Relaxed structures from a DFT study of a free-standing 1.16 nm thick (110) film of Ag (Fm-3m); 8 atomic layers

They can include metastable forms, forms that only their symmetry keeps from distorting, and reference structures, such as a clean host or a free molecule. Many lattices were held, and may come from another functional.

A film (8 Ag atoms), relaxed in PBEsol:
8
Lattice="2.9027 0 0 0 4.1051 0 0 0 25.2" pbc="T T F"
Ag 1.451 2.053 7.732
Ag 0 0 9.002
Ag 1.451 2.053 10.489
Ag 0 0 11.88
Ag 1.451 2.053 13.32
Ag 0 0 14.711
Ag 1.451 2.053 16.198
Ag 0 0 17.468

A film (8 Ag atoms), relaxed in r2SCAN:
8
Lattice="2.9027 0 0 0 4.1051 0 0 0 25.2" pbc="T T F"
Ag 1.451 2.053 7.601
Ag 0 0 8.92
Ag 1.451 2.053 10.435
Ag 0 0 11.862
Ag 1.451 2.053 13.338
Ag 0 0 14.765
Ag 1.451 2.053 16.28
Ag 0 0 17.599
